Relaxed structures: Pm-3m RuAl(110) on Fm-3m TaN(100)

3 cells of RuAl(110) on 4 of TaN(100), with [1-10] along [001]; the film is strained by +4.2% and −1.8% in the plane and −0.2% along its normal. The learned potential PET-MAD placed the film on the substrate, for up to three pairs of terminations. DFT then relaxed up to 6 Å on each side of the interface, with the rest of the substrate held and the rest of the film rigid, and the same atoms of each slab alone.

The strained slab of Pm-3m RuAl(110) alone (18 Al and 18 Ru atoms), relaxed in r2SCAN+rVV10:
36
Lattice="3.1032 3.1032 0 -6.2063 6.2063 0 0 0 24" pbc="T T F"
Ru 0.283 2.492 6.803
Al 2.869 3.01 6.768
Ru -1.786 4.561 6.803
Al 0.8 5.078 6.768
Ru -3.854 6.629 6.803
Al -1.269 7.147 6.769
Al 1.317 1.457 8.871
Al -0.752 3.526 8.871
Ru 1.834 4.043 8.863
Al -2.821 5.594 8.871
Ru -0.235 6.112 8.863
Ru -2.304 8.181 8.863
Al 2.869 3.009 10.948
Al 0.8 5.078 10.948
Al -1.269 7.147 10.948
Ru 0.283 2.492 10.952
Ru -1.786 4.561 10.952
Ru -3.855 6.63 10.952
Al 1.317 1.458 13.038
Al -0.752 3.527 13.038
Al -2.821 5.595 13.038
Ru 1.835 4.044 13.054
Ru -0.234 6.113 13.054
Ru -2.303 8.182 13.054
Ru 0.281 2.49 15.116
Al 2.867 3.007 15.144
Ru -1.787 4.559 15.116
Al 0.798 5.076 15.144
Ru -3.856 6.628 15.116
Al -1.271 7.145 15.144
Al 1.313 1.454 17.195
Al -0.756 3.523 17.195
Ru 1.832 4.039 17.199
Al -2.825 5.591 17.195
Ru -0.236 6.108 17.199
Ru -2.305 8.177 17.199
